Relaxed structures from a DFT study of Cl at the coincidence interface of Ir(111) with TiN(001)

They can include metastable forms and reference structures, such as a clean host or a free molecule. Learned potentials proposed many of the starting structures, and made any amorphous part.

A periodic cell (ClIr95N44Ti44), relaxed in r2SCAN with the first 38 atoms held:
184
Lattice="-2.7187 9.4178 0 -10.8748 0 0 0.2571 1.3973 22.3014" pbc="T T T"
N -5.937 3.401 18.472
N -7.629 5.966 18.516
N -6.96 10.257 18.512
N -11.836 6.86 18.606
N -2.69 9.404 18.612
N -8.371 1.734 18.723
N -9.361 8.602 18.7
Ti -6.284 1.342 18.767
Ti -10.405 1.964 18.813
N -1.811 2.458 18.809
Ti -3.92 2.897 18.772
Ti -7.946 3.894 18.773
N -10.057 4.355 18.791
Ti -1.383 4.905 18.84
N -3.48 5.051 18.765
Ti -5.589 5.459 18.767
Ti -9.641 6.406 18.839
Ti -3.129 7.415 18.84
N -5.197 7.61 18.753
Ti -7.311 8.134 18.844
Ti -11.398 8.884 18.81
Ti -4.929 9.83 18.854
Ir -3.888 4.589 20.838
Ir -7.953 2.192 20.867
Ir -2.466 2.212 20.887
Ir -9.377 4.56 20.905
Ir -5.247 6.966 20.889
Ir -9.305 9.245 20.907
Ir -5.199 2.216 21.119
Ir -6.604 4.586 21.119
Ir -7.972 6.931 21.127
Ir -6.56 9.273 21.144
Ir -10.712 6.916 21.18
Ir -2.5 6.92 21.243
Ir -12.048 9.262 21.243
Ir -3.856 9.263 21.194
Ir -10.679 2.202 21.27
Ir -1.155 4.558 21.277
Ir -9.609 9.421 0.935
Ir -8.258 2.36 0.95
Ir -5.5 2.391 0.976
Ir -2.808 2.368 1.038
Ir -9.609 4.718 1.031
Ir -6.857 4.734 0.993
Ir -4.172 4.739 1.008
Ir -8.239 7.077 1.013
Ir -5.509 7.104 1.045
Ir -6.861 9.472 1.002
Ir -10.928 2.381 1.118
Ir -1.42 4.718 1.136
Ir -10.946 7.1 1.083
Ir -2.787 7.07 1.13
Ir -4.153 9.433 1.09
Ir -12.296 9.452 1.096
Ir -6.869 1.593 3.206
Ir -4.173 1.596 3.232
Ir -8.216 3.944 3.208
Ir -5.524 3.944 3.212
Ir -6.884 6.3 3.225
Ir -8.236 8.665 3.203
Ir -5.532 8.658 3.245
Ir -9.557 1.608 3.284
Ir -1.434 1.593 3.254
Ir -2.811 3.939 3.253
Ir -10.918 3.953 3.301
Ir -12.277 6.302 3.286
Ir -9.574 6.313 3.253
Ir -4.168 6.293 3.26
Ir -10.926 8.67 3.268
Ir -2.773 8.666 3.276
Ir -2.797 0.813 5.427
Ir -4.167 3.164 5.447
Ir -5.534 5.519 5.448
Ir -2.787 5.518 5.427
Ir -4.151 7.869 5.426
Ir -10.929 0.817 5.453
Ir -8.211 0.814 5.511
Ir -5.536 0.823 5.468
Ir -9.564 3.166 5.5
Ir -6.879 3.166 5.487
Ir -1.424 3.173 5.453
Ir -10.93 5.539 5.508
Ir -8.223 5.521 5.481
Ir -12.286 7.885 5.485
Ir -9.584 7.881 5.508
Ir -6.895 7.886 5.452
Ir -2.755 2.393 7.629
Ir -4.142 4.747 7.6
Ir -5.521 7.107 7.611
Ir -2.793 7.092 7.613
Ir -4.146 9.434 7.593
Ir -6.875 9.481 7.62
Ir -10.946 2.39 7.653
Ir -5.517 2.392 7.684
Ir -9.574 4.74 7.655
Ir -6.879 4.728 7.722
Ir -1.429 4.738 7.651
Ir -8.239 7.083 7.731
Ir -12.298 9.455 7.687
Ir -8.214 2.394 7.809
Ir -10.937 7.09 7.797
Ir -9.588 9.446 7.764
Ir -4.084 1.6 9.841
Ir -1.426 1.58 9.813
Ir -5.415 3.964 9.841
Ir -2.778 3.952 9.814
Ir -4.154 6.304 9.816
Ir -5.521 8.667 9.821
Ir -2.837 8.662 9.839
Ir -9.623 1.536 9.894
Ir -6.809 6.341 9.864
Ir -1.538 6.326 9.857
Ir -8.175 8.679 9.883
Ir -6.769 1.553 10.196
Ir -8.026 3.908 10.247
Cl -10.469 4.212 10.239
Ir -11.023 8.697 10.173
Ir -9.553 6.478 10.267
Ti -1.819 2.605 12.114
Ti -3.436 5.113 12.107
Ti -5.145 7.556 12.126
Ti -6.842 10.084 12.244
N -6.337 1.283 12.321
Ti -8.459 1.708 12.28
Ti -5.876 3.359 12.291
Ti -7.633 5.961 12.334
Ti -11.914 6.874 12.303
Ti -9.355 8.512 12.266
N -11.475 8.944 12.331
Ti -2.799 9.559 12.265
N -8.063 3.832 12.389
N -9.765 6.38 12.392
N -10.58 2.211 12.529
N -7.241 8.036 12.523
N -4.82 9.828 12.535
N -3.83 2.992 12.553
Ti -10.237 4.204 12.608
N -1.36 4.656 12.572
N -5.527 5.515 12.553
N -3.094 7.217 12.568
Ti -6.31 1.244 14.438
N -5.923 3.39 14.434
N -9.389 8.542 14.435
N -6.917 10.237 14.435
N -8.413 1.693 14.453
Ti -3.788 2.933 14.475
Ti -8.022 3.822 14.484
Ti -5.507 5.518 14.485
N -7.653 5.957 14.46
Ti -9.767 6.446 14.493
N -11.87 6.836 14.477
Ti -3.092 7.303 14.486
N -5.174 7.672 14.542
Ti -7.26 8.095 14.474
Ti -11.497 8.969 14.477
N -2.72 9.404 14.465
Ti -4.817 9.823 14.495
Ti -10.543 2.098 14.566
N -1.746 2.537 14.603
N -10.148 4.27 14.593
Ti -1.405 4.731 14.57
N -3.453 5.108 14.579
Ti -5.932 3.38 16.542
N -6.31 1.266 16.57
Ti -8.392 1.684 16.581
N -3.821 2.972 16.637
N -8.031 3.828 16.595
Ti -10.13 4.262 16.65
N -5.54 5.545 16.633
Ti -7.662 6.015 16.576
N -9.747 6.428 16.622
Ti -11.837 6.879 16.613
N -7.28 8.109 16.635
Ti -9.375 8.573 16.572
N -11.472 8.985 16.613
Ti -2.732 9.407 16.621
Ti -6.915 10.199 16.582
N -10.512 2.131 16.701
Ti -1.732 2.55 16.743
N -1.36 4.68 16.723
Ti -3.448 5.123 16.695
N -3.096 7.253 16.682
Ti -5.186 7.663 16.667
N -4.825 9.805 16.672

A periodic cell (ClIr95N44Ti44), relaxed in r2SCAN with the first 38 atoms held:
184
Lattice="-2.7187 9.4178 0 -10.8748 0 0 0.2571 1.3973 22.3014" pbc="T T T"
N -5.937 3.401 18.472
N -7.629 5.966 18.516
N -6.96 10.257 18.512
N -11.836 6.86 18.606
N -2.69 9.404 18.612
N -8.371 1.734 18.723
N -9.361 8.602 18.7
Ti -6.284 1.342 18.767
Ti -10.405 1.964 18.813
N -1.811 2.458 18.809
Ti -3.92 2.897 18.772
Ti -7.946 3.894 18.773
N -10.057 4.355 18.791
Ti -1.383 4.905 18.84
N -3.48 5.051 18.765
Ti -5.589 5.459 18.767
Ti -9.641 6.406 18.839
Ti -3.129 7.415 18.84
N -5.197 7.61 18.753
Ti -7.311 8.134 18.844
Ti -11.398 8.884 18.81
Ti -4.929 9.83 18.854
Ir -3.888 4.589 20.838
Ir -7.953 2.192 20.867
Ir -2.466 2.212 20.887
Ir -9.377 4.56 20.905
Ir -5.247 6.966 20.889
Ir -9.305 9.245 20.907
Ir -5.199 2.216 21.119
Ir -6.604 4.586 21.119
Ir -7.972 6.931 21.127
Ir -6.56 9.273 21.144
Ir -10.712 6.916 21.18
Ir -2.5 6.92 21.243
Ir -12.048 9.262 21.243
Ir -3.856 9.263 21.194
Ir -10.679 2.202 21.27
Ir -1.155 4.558 21.277
Ir -8.263 2.353 0.939
Ir -9.612 9.412 0.931
Ir -5.505 2.384 0.976
Ir -2.809 2.36 1.035
Ir -9.613 4.711 1.031
Ir -6.862 4.727 0.984
Ir -4.173 4.729 1.001
Ir -8.245 7.073 1.004
Ir -5.512 7.096 1.042
Ir -6.864 9.466 1
Ir -10.934 2.376 1.115
Ir -1.425 4.709 1.131
Ir -10.945 7.087 1.072
Ir -2.769 7.058 1.127
Ir -4.154 9.426 1.086
Ir -12.3 9.452 1.102
Ir -6.877 1.579 3.195
Ir -4.18 1.585 3.226
Ir -8.228 3.935 3.204
Ir -5.527 3.936 3.2
Ir -6.875 6.298 3.196
Ir -4.166 6.287 3.242
Ir -8.238 8.653 3.193
Ir -5.533 8.65 3.243
Ir -9.568 1.577 3.272
Ir -1.442 1.581 3.254
Ir -10.923 3.943 3.299
Ir -2.812 3.928 3.254
Ir -12.284 6.288 3.285
Ir -9.578 6.3 3.252
Ir -10.928 8.644 3.26
Ir -2.782 8.643 3.267
Ir -2.803 0.801 5.418
Ir -4.178 3.15 5.436
Ir -8.237 5.507 5.442
Ir -5.519 5.515 5.407
Ir -2.771 5.502 5.439
Ir -6.902 7.873 5.439
Ir -4.145 7.852 5.418
Ir -10.94 0.801 5.456
Ir -8.222 0.778 5.477
Ir -5.548 0.807 5.455
Ir -9.58 3.148 5.467
Ir -6.899 3.155 5.45
Ir -1.417 3.17 5.463
Ir -10.913 5.503 5.529
Ir -9.595 7.834 5.514
Ir -12.287 7.856 5.484
Ir -10.992 2.338 7.635
Ir -2.806 2.359 7.614
Ir -4.146 4.722 7.602
Ir -1.412 4.727 7.649
Ir -6.779 4.815 7.601
Ir -5.513 7.123 7.596
Ir -2.782 7.065 7.628
Ir -4.165 9.414 7.599
Ir -6.892 9.47 7.614
Ir -8.256 2.24 7.688
Ir -5.539 2.385 7.682
Ir -8.226 7.12 7.689
Ir -12.319 9.407 7.698
Ir -10.914 7.071 7.811
Ir -9.594 9.421 7.755
Cl -8.887 4.333 8.349
Ir -4.151 1.582 9.836
Ir -1.44 1.57 9.821
Ir -5.502 3.96 9.843
Ir -2.802 3.952 9.822
Ir -12.375 6.266 9.85
Ir -4.182 6.299 9.816
Ir -5.565 8.642 9.808
Ir -9.641 1.578 9.902
Ir -11.066 3.893 9.945
Ir -6.854 6.317 9.876
Ir -8.236 8.675 9.89
Ir -2.879 8.653 9.853
Ir -6.84 1.582 10.203
Ir -11.068 8.667 10.174
Ir -9.662 6.411 10.387
Ir -8.326 3.993 10.515
Ti -1.749 2.683 12.093
Ti -3.443 5.136 12.109
Ti -5.13 7.578 12.108
N -6.338 1.286 12.335
Ti -8.483 1.69 12.292
Ti -5.843 3.329 12.276
Ti -7.614 6.014 12.332
Ti -11.933 6.889 12.316
Ti -9.371 8.564 12.27
Ti -2.807 9.551 12.284
Ti -6.808 10.098 12.258
Ti -10.24 4.245 12.385
N -11.48 8.965 12.352
N -8.033 3.831 12.505
N -9.762 6.402 12.451
N -7.236 8.055 12.534
N -4.808 9.827 12.541
N -10.581 2.197 12.589
N -3.816 3.012 12.559
N -1.393 4.708 12.619
N -5.52 5.541 12.569
N -3.087 7.227 12.578
N -5.915 3.398 14.449
N -9.389 8.558 14.449
N -6.908 10.251 14.436
Ti -6.311 1.27 14.454
N -8.413 1.698 14.476
Ti -3.762 2.934 14.475
Ti -8.051 3.842 14.459
Ti -5.51 5.507 14.486
N -7.647 5.972 14.476
Ti -9.764 6.423 14.474
N -11.869 6.846 14.488
Ti -3.105 7.316 14.508
Ti -7.256 8.127 14.485
Ti -11.5 8.965 14.501
N -2.718 9.413 14.476
Ti -4.808 9.836 14.506
Ti -10.54 2.118 14.564
N -1.742 2.55 14.608
N -10.146 4.286 14.557
Ti -1.383 4.755 14.567
N -3.453 5.117 14.601
N -5.171 7.685 14.557
N -6.308 1.272 16.577
Ti -8.395 1.683 16.597
N -3.822 2.977 16.641
Ti -5.925 3.38 16.55
N -8.037 3.833 16.593
N -5.54 5.551 16.638
Ti -7.66 6.038 16.588
N -9.745 6.431 16.615
Ti -11.833 6.887 16.619
N -7.28 8.113 16.639
Ti -9.371 8.589 16.582
N -11.47 8.992 16.624
Ti -2.735 9.413 16.626
Ti -6.913 10.204 16.583
N -10.511 2.146 16.71
Ti -10.141 4.25 16.696
N -1.35 4.683 16.73
Ti -3.448 5.13 16.698
N -3.094 7.257 16.686
Ti -5.185 7.667 16.668
N -4.823 9.812 16.678
Ti -1.726 2.561 16.752

A periodic cell (ClIr95N44Ti44), relaxed in r2SCAN with the first 38 atoms held:
184
Lattice="-2.7187 9.4178 0 -10.8748 0 0 0.2571 1.3973 22.3014" pbc="T T T"
N -5.937 3.401 18.472
N -7.629 5.966 18.516
N -6.96 10.257 18.512
N -11.836 6.86 18.606
N -2.69 9.404 18.612
N -8.371 1.734 18.723
N -9.361 8.602 18.7
Ti -6.284 1.342 18.767
Ti -10.405 1.964 18.813
N -1.811 2.458 18.809
Ti -3.92 2.897 18.772
Ti -7.946 3.894 18.773
N -10.057 4.355 18.791
Ti -1.383 4.905 18.84
N -3.48 5.051 18.765
Ti -5.589 5.459 18.767
Ti -9.641 6.406 18.839
Ti -3.129 7.415 18.84
N -5.197 7.61 18.753
Ti -7.311 8.134 18.844
Ti -11.398 8.884 18.81
Ti -4.929 9.83 18.854
Ir -3.888 4.589 20.838
Ir -7.953 2.192 20.867
Ir -2.466 2.212 20.887
Ir -9.377 4.56 20.905
Ir -5.247 6.966 20.889
Ir -9.305 9.245 20.907
Ir -5.199 2.216 21.119
Ir -6.604 4.586 21.119
Ir -7.972 6.931 21.127
Ir -6.56 9.273 21.144
Ir -10.712 6.916 21.18
Ir -2.5 6.92 21.243
Ir -12.048 9.262 21.243
Ir -3.856 9.263 21.194
Ir -10.679 2.202 21.27
Ir -1.155 4.558 21.277
Ir -8.256 2.361 0.944
Ir -9.608 9.42 0.937
Ir -5.502 2.389 0.977
Ir -2.81 2.367 1.034
Ir -9.606 4.722 1.025
Ir -6.853 4.737 0.979
Ir -4.167 4.737 1.031
Ir -8.243 7.079 1.014
Ir -5.515 7.103 1.044
Ir -6.863 9.472 1.006
Ir -10.932 2.383 1.11
Ir -1.422 4.721 1.126
Ir -10.945 7.102 1.085
Ir -2.783 7.076 1.139
Ir -4.156 9.435 1.085
Ir -12.297 9.453 1.092
Ir -6.871 1.59 3.207
Ir -4.176 1.596 3.234
Ir -8.225 3.945 3.213
Ir -5.542 3.943 3.217
Ir -2.828 3.946 3.24
Ir -6.885 6.299 3.217
Ir -8.236 8.662 3.205
Ir -5.537 8.657 3.249
Ir -9.562 1.578 3.253
Ir -1.437 1.59 3.252
Ir -10.943 3.969 3.268
Ir -12.29 6.303 3.295
Ir -9.579 6.314 3.267
Ir -4.184 6.293 3.263
Ir -2.78 8.645 3.27
Ir -10.93 8.666 3.271
Ir -9.602 3.154 5.333
Ir -2.78 0.825 5.443
Ir -0.072 0.794 5.446
Ir -4.163 3.17 5.448
Ir -1.463 3.181 5.426
Ir -2.79 5.525 5.444
Ir -4.152 7.877 5.43
Ir -8.221 0.82 5.517
Ir -5.535 0.827 5.464
Ir -6.9 3.164 5.501
Ir -10.934 5.529 5.518
Ir -8.244 5.508 5.509
Ir -5.543 5.511 5.455
Ir -12.289 7.896 5.505
Ir -9.582 7.877 5.5
Ir -6.891 7.887 5.455
Cl -10.195 2.832 7.498
Ir -2.727 2.397 7.62
Ir -4.139 4.756 7.62
Ir -1.463 4.788 7.644
Ir -5.519 7.11 7.614
Ir -2.793 7.118 7.641
Ir -4.138 9.443 7.613
Ir -6.847 9.494 7.627
Ir -5.461 2.405 7.675
Ir -6.857 4.743 7.695
Ir -8.197 7.125 7.698
Ir -12.284 9.429 7.73
Ir -9.544 9.428 7.743
Ir -10.935 7.149 7.799
Ir -8.028 2.289 8.003
Ir -9.564 4.962 7.998
Ir -4.097 1.587 9.841
Ir -1.37 1.639 9.788
Ir -2.752 3.941 9.817
Ir -4.163 6.318 9.832
Ir -5.536 8.646 9.828
Ir -2.856 8.691 9.847
Ir -5.45 3.967 9.86
Ir -12.384 6.303 9.88
Ir -6.837 6.323 9.871
Ir -8.199 8.676 9.908
Ir -9.643 1.583 10.006
Ir -11.008 3.926 9.961
Ir -11.023 8.656 10.197
Ir -6.783 1.59 10.288
Ir -8.218 3.932 10.309
Ir -9.589 6.312 10.362
Ti -1.766 2.642 12.125
Ti -3.437 5.117 12.102
Ti -5.134 7.564 12.129
Ti -8.456 1.681 12.313
Ti -5.84 3.347 12.289
Ti -10.219 4.218 12.321
Ti -7.607 5.977 12.309
Ti -11.928 6.879 12.308
Ti -9.351 8.523 12.28
N -11.465 8.948 12.349
Ti -2.801 9.521 12.335
Ti -6.816 10.085 12.253
N -6.305 1.265 12.368
N -8.06 3.84 12.409
N -9.757 6.409 12.432
N -7.226 8.037 12.534
N -4.803 9.822 12.537
N -10.558 2.168 12.562
N -3.818 3 12.557
N -1.39 4.687 12.612
N -5.519 5.521 12.569
N -3.084 7.224 12.582
Ti -6.299 1.261 14.439
N -5.92 3.394 14.442
N -6.904 10.238 14.439
N -8.404 1.693 14.464
Ti -3.76 2.928 14.48
Ti -8.057 3.842 14.456
N -10.139 4.275 14.538
Ti -1.369 4.737 14.548
Ti -5.505 5.506 14.489
N -7.649 5.954 14.463
Ti -9.761 6.396 14.464
N -11.863 6.833 14.487
Ti -3.096 7.3 14.51
Ti -7.263 8.109 14.482
N -9.38 8.545 14.454
Ti -11.482 8.956 14.497
N -2.714 9.401 14.48
Ti -4.81 9.819 14.509
Ti -10.543 2.114 14.556
N -1.735 2.538 14.593
N -3.449 5.108 14.598
N -5.166 7.672 14.554
Ti -5.926 3.381 16.546
N -6.306 1.267 16.573
Ti -8.392 1.684 16.583
N -3.819 2.973 16.638
N -8.036 3.831 16.584
N -5.539 5.545 16.636
Ti -7.659 6.025 16.583
N -9.743 6.425 16.611
Ti -11.827 6.88 16.619
N -7.277 8.106 16.639
Ti -9.372 8.576 16.581
N -11.466 8.985 16.623
Ti -2.726 9.41 16.618
Ti -6.91 10.199 16.583
N -10.507 2.142 16.704
Ti -1.723 2.554 16.747
Ti -10.136 4.245 16.687
N -1.347 4.677 16.727
Ti -3.443 5.122 16.696
N -3.091 7.251 16.687
Ti -5.185 7.661 16.667
N -4.822 9.808 16.677

A periodic cell (ClIr96N44Ti44), relaxed in r2SCAN with the first 38 atoms held:
185
Lattice="-2.7187 9.4178 0 -10.8748 0 0 0.2571 1.3973 22.3014" pbc="T T T"
N -5.937 3.401 18.472
N -7.629 5.966 18.516
N -6.96 10.257 18.512
N -11.836 6.86 18.606
N -2.69 9.404 18.612
N -8.371 1.734 18.723
N -9.361 8.602 18.7
Ti -6.284 1.342 18.767
Ti -10.405 1.964 18.813
N -1.811 2.458 18.809
Ti -3.92 2.897 18.772
Ti -7.946 3.894 18.773
N -10.057 4.355 18.791
Ti -1.383 4.905 18.84
N -3.48 5.051 18.765
Ti -5.589 5.459 18.767
Ti -9.641 6.406 18.839
Ti -3.129 7.415 18.84
N -5.197 7.61 18.753
Ti -7.311 8.134 18.844
Ti -11.398 8.884 18.81
Ti -4.929 9.83 18.854
Ir -3.888 4.589 20.838
Ir -7.953 2.192 20.867
Ir -2.466 2.212 20.887
Ir -9.377 4.56 20.905
Ir -5.247 6.966 20.889
Ir -9.305 9.245 20.907
Ir -5.199 2.216 21.119
Ir -6.604 4.586 21.119
Ir -7.972 6.931 21.127
Ir -6.56 9.273 21.144
Ir -10.712 6.916 21.18
Ir -2.5 6.92 21.243
Ir -12.048 9.262 21.243
Ir -3.856 9.263 21.194
Ir -10.679 2.202 21.27
Ir -1.155 4.558 21.277
Ir -8.282 2.356 0.94
Ir -9.632 9.418 0.915
Ir -5.516 2.385 0.971
Ir -2.826 2.362 1.022
Ir -9.626 4.711 1.017
Ir -6.879 4.726 0.978
Ir -4.189 4.737 1.005
Ir -8.264 7.079 0.992
Ir -5.521 7.102 1.024
Ir -6.879 9.468 0.993
Ir -10.952 2.375 1.114
Ir -1.436 4.714 1.125
Ir -10.967 7.1 1.074
Ir -2.802 7.07 1.116
Ir -12.319 9.446 1.092
Ir -4.17 9.434 1.081
Ir -6.901 1.583 3.172
Ir -4.2 1.588 3.216
Ir -8.255 3.936 3.2
Ir -5.548 3.931 3.197
Ir -2.836 3.926 3.233
Ir -9.605 6.311 3.222
Ir -6.904 6.308 3.155
Ir -4.2 6.294 3.236
Ir -8.266 8.664 3.179
Ir -5.558 8.656 3.234
Ir -9.593 1.595 3.274
Ir -1.461 1.583 3.253
Ir -10.954 3.945 3.279
Ir -12.31 6.297 3.268
Ir -10.962 8.666 3.26
Ir -2.805 8.652 3.264
Ir -5.58 0.82 5.432
Ir -2.819 0.805 5.426
Ir -6.93 3.156 5.434
Ir -4.209 3.168 5.409
Ir -1.455 3.159 5.442
Ir -8.247 5.54 5.391
Ir -5.59 5.534 5.378
Ir -2.823 5.516 5.4
Ir -6.928 7.889 5.418
Ir -4.182 7.877 5.429
Ir -8.259 0.813 5.492
Ir -0.102 0.804 5.472
Ir -9.591 3.168 5.463
Ir -10.963 5.536 5.465
Ir -12.329 7.88 5.473
Ir -9.626 7.879 5.48
Ir -4.234 4.768 7.517
Ir -10.957 2.399 7.63
Ir -5.571 2.4 7.617
Ir -2.838 2.385 7.603
Ir -6.935 4.724 7.615
Ir -1.464 4.712 7.618
Ir -9.568 4.77 7.569
Ir -5.582 7.087 7.567
Ir -2.828 7.064 7.593
Ir -6.926 9.488 7.581
Ir -8.288 7.077 7.671
Ir -9.635 9.443 7.713
Ir -12.342 9.451 7.676
Ir -4.201 9.496 7.748
Ir -10.965 7.096 7.773
Ir -8.236 2.394 7.853
Ir -10.653 4.084 9.69
Ir -3.085 4.063 9.666
Ir -5.751 8.49 9.748
Ir -4.222 1.572 9.778
Ir -5.595 3.936 9.802
Ir -6.927 6.232 9.827
Ir -4.25 6.338 9.82
Ir -2.742 8.504 9.777
Ir -8.287 8.658 9.846
Ir -9.712 1.486 9.907
Ir -1.528 6.233 9.863
Ir -6.895 1.543 10.154
Ir -11.031 8.625 10.162
Ir -8.203 3.852 10.409
Ir -9.586 6.369 10.374
Ir -1.585 0.904 10.499
Cl -1.423 3.077 10.604
Ti -3.422 5.139 12.133
Ti -5.13 7.53 12.123
Ti -6.843 10.121 12.196
N -6.295 1.261 12.34
Ti -8.461 1.689 12.322
Ti -5.798 3.307 12.312
Ti -7.607 5.973 12.315
Ti -11.908 6.825 12.309
Ti -9.348 8.55 12.262
N -8.02 3.842 12.443
Ti -10.168 4.225 12.372
N -9.742 6.375 12.431
N -11.46 8.937 12.363
Ti -2.652 9.443 12.368
N -7.218 8.037 12.534
N -4.784 9.846 12.488
N -10.504 2.193 12.627
N -3.775 2.977 12.581
N -5.49 5.529 12.559
N -3.069 7.224 12.585
Ti -1.737 2.575 12.744
N -1.357 4.717 12.673
N -5.909 3.397 14.443
Ti -6.287 1.248 14.467
N -8.379 1.686 14.482
Ti -8.012 3.845 14.459
Ti -5.493 5.534 14.499
N -7.634 5.961 14.467
Ti -9.738 6.412 14.476
N -11.84 6.845 14.5
Ti -3.075 7.293 14.533
N -5.155 7.673 14.538
Ti -7.263 8.117 14.469
N -9.368 8.54 14.451
Ti -11.45 8.93 14.524
N -2.692 9.394 14.497
Ti -4.804 9.752 14.548
N -6.901 10.234 14.451
Ti -10.462 2.093 14.608
Ti -3.843 2.951 14.557
N -10.111 4.281 14.57
Ti -1.359 4.801 14.615
N -3.439 5.116 14.611
N -1.718 2.547 14.702
Ti -5.919 3.382 16.546
N -6.299 1.263 16.588
Ti -8.38 1.684 16.605
N -8.028 3.834 16.59
N -5.536 5.547 16.642
Ti -7.65 6.028 16.59
N -9.732 6.424 16.618
Ti -11.814 6.875 16.633
N -7.27 8.104 16.64
Ti -9.362 8.583 16.586
N -11.458 8.984 16.64
Ti -2.703 9.387 16.63
Ti -6.914 10.188 16.59
N -10.484 2.141 16.728
Ti -1.725 2.556 16.725
N -3.822 2.976 16.663
Ti -10.121 4.253 16.702
N -1.336 4.688 16.746
Ti -3.448 5.138 16.709
N -3.087 7.253 16.697
Ti -5.185 7.66 16.669
N -4.816 9.797 16.66

A slab (ClIr96N44Ti44), relaxed in r2SCAN with the first 38 atoms held:
185
Lattice="-2.7187 9.4178 0 -10.8748 0 0 0 0 32.82" pbc="T T F"
N -5.937 3.401 12.62
N -4.242 0.839 12.66
N -7.629 5.966 12.664
N -11.836 6.86 12.755
N -9.361 8.602 12.848
N -13.565 9.404 12.761
Ti -6.284 1.342 12.916
N -8.371 1.734 12.872
Ti -3.92 2.897 12.92
Ti -7.946 3.894 12.921
N -10.057 4.355 12.94
N -3.48 5.051 12.913
Ti -5.589 5.459 12.915
N -5.197 7.61 12.901
Ti -2.211 0.412 13.002
Ti -10.405 1.964 12.961
N -1.811 2.458 12.957
Ti -12.258 4.905 12.988
Ti -9.641 6.406 12.987
Ti -3.129 7.415 12.988
Ti -7.311 8.134 12.992
Ti -11.398 8.884 12.959
Ir -7.953 2.192 15.015
Ir -2.466 2.212 15.036
Ir -3.888 4.589 14.987
Ir -5.247 6.966 15.037
Ir -9.377 4.56 15.053
Ir -9.305 9.245 15.056
Ir -5.199 2.216 15.267
Ir -6.604 4.586 15.267
Ir -10.712 6.916 15.329
Ir -7.972 6.931 15.275
Ir -6.56 9.273 15.293
Ir -3.856 9.263 15.343
Ir -10.679 2.202 15.418
Ir -12.03 4.558 15.425
Ir -2.5 6.92 15.391
Ir -12.048 9.262 15.391
Cl -4.167 0.841 4.091
Ti -4.18 0.848 6.443
N -6.318 1.278 6.542
N -8.037 3.839 6.522
N -5.547 5.547 6.521
N -9.76 6.401 6.533
N -3.076 7.259 6.545
N -7.281 8.089 6.548
N -11.488 8.976 6.537
N -2.066 0.409 6.574
N -10.503 2.13 6.557
N -3.809 3.006 6.558
Ti -5.915 3.397 6.637
N -12.224 4.691 6.561
Ti -8.409 1.707 6.688
Ti -1.719 2.55 6.703
Ti -10.14 4.264 6.705
Ti -3.442 5.122 6.7
Ti -7.657 5.964 6.652
Ti -11.857 6.831 6.687
Ti -5.182 7.695 6.676
Ti -9.381 8.555 6.664
Ti -13.582 9.404 6.689
N -4.191 0.839 8.582
Ti -6.267 1.259 8.633
Ti -3.821 2.94 8.65
N -5.922 3.408 8.589
Ti -8.033 3.829 8.65
Ti -5.545 5.553 8.645
N -7.651 5.979 8.608
N -11.854 6.837 8.648
Ti -7.274 8.153 8.634
N -9.38 8.543 8.639
N -13.588 9.406 8.649
Ti -2.121 0.411 8.665
N -8.395 1.692 8.657
Ti -10.508 2.127 8.705
N -1.721 2.551 8.699
N -10.132 4.265 8.691
Ti -12.228 4.695 8.706
N -3.449 5.119 8.679
Ti -9.75 6.407 8.661
Ti -3.08 7.275 8.681
N -5.182 7.692 8.659
Ti -11.477 8.974 8.674
Ti -4.189 0.82 10.723
Ti -8.392 1.717 10.732
Ti -5.918 3.406 10.675
Ti -7.655 5.984 10.71
Ti -11.843 6.846 10.745
Ti -5.194 7.669 10.748
Ti -9.367 8.563 10.717
N -2.102 0.4 10.813
N -6.304 1.266 10.756
N -10.501 2.133 10.847
Ti -1.73 2.543 10.836
N -3.815 2.974 10.777
N -8.035 3.839 10.772
Ti -10.124 4.281 10.81
Ti -3.451 5.116 10.774
N -5.542 5.547 10.769
N -9.745 6.418 10.8
N -3.092 7.261 10.82
N -7.281 8.116 10.781
N -11.469 8.981 10.799
Ti -2.717 9.392 10.751
N -12.223 4.689 10.858
Ir -6.645 1.391 17.388
Ir -8.015 3.748 17.4
Ir -5.255 3.78 17.438
Ir -3.897 1.443 17.46
Ir -1.195 1.411 17.539
Ir -2.564 3.76 17.489
Ir -9.367 6.104 17.484
Ir -6.614 6.12 17.452
Ir -3.927 6.13 17.463
Ir -10.705 8.485 17.534
Ir -7.993 8.466 17.47
Ir -5.26 8.494 17.497
Ir -9.339 1.423 17.555
Ir -10.692 3.767 17.575
Ir -12.055 6.107 17.589
Ir -2.541 8.459 17.58
Ir -10.701 0.629 19.729
Ir -7.971 0.632 19.715
Ir -5.269 0.632 19.658
Ir -2.563 0.631 19.71
Ir -9.326 2.985 19.737
Ir -6.626 2.979 19.653
Ir -3.923 2.985 19.694
Ir -1.199 2.981 19.717
Ir -10.687 5.336 19.749
Ir -7.978 5.331 19.666
Ir -5.275 5.333 19.681
Ir -2.569 5.332 19.715
Ir -12.051 7.69 19.743
Ir -9.333 7.692 19.702
Ir -6.628 7.694 19.676
Ir -3.927 7.686 19.716
Ir -10.705 2.204 21.94
Ir -7.977 2.2 21.933
Ir -5.271 2.201 21.923
Ir -2.553 2.198 21.925
Ir -6.624 4.548 21.927
Ir -12.066 4.556 21.942
Ir -9.336 4.554 21.94
Ir -3.915 4.552 21.926
Ir -10.698 6.909 21.948
Ir -7.983 6.9 21.931
Ir -5.275 6.906 21.921
Ir -2.548 6.903 21.937
Ir -12.06 9.267 21.941
Ir -9.336 9.261 21.927
Ir -6.632 9.264 21.922
Ir -3.909 9.259 21.93
Ir -9.343 1.413 24.144
Ir -6.625 1.41 24.139
Ir -3.914 1.411 24.134
Ir -1.194 1.413 24.134
Ir -10.705 3.767 24.143
Ir -7.982 3.765 24.147
Ir -5.271 3.763 24.143
Ir -2.555 3.766 24.14
Ir -12.066 6.122 24.147
Ir -9.341 6.12 24.15
Ir -6.627 6.117 24.136
Ir -3.915 6.12 24.139
Ir -10.701 8.478 24.145
Ir -7.986 8.473 24.136
Ir -5.274 8.474 24.133
Ir -2.551 8.477 24.135
Ir -10.71 0.627 26.307
Ir -7.986 0.627 26.315
Ir -5.27 0.62 26.312
Ir -2.552 0.627 26.306
Ir -9.347 2.981 26.315
Ir -6.629 2.976 26.318
Ir -3.913 2.977 26.31
Ir -1.194 2.981 26.308
Ir -10.708 5.336 26.313
Ir -7.987 5.334 26.317
Ir -5.27 5.331 26.311
Ir -2.552 5.338 26.311
Ir -12.069 7.691 26.309
Ir -9.344 7.691 26.316
Ir -6.629 7.684 26.309
Ir -3.913 7.693 26.306
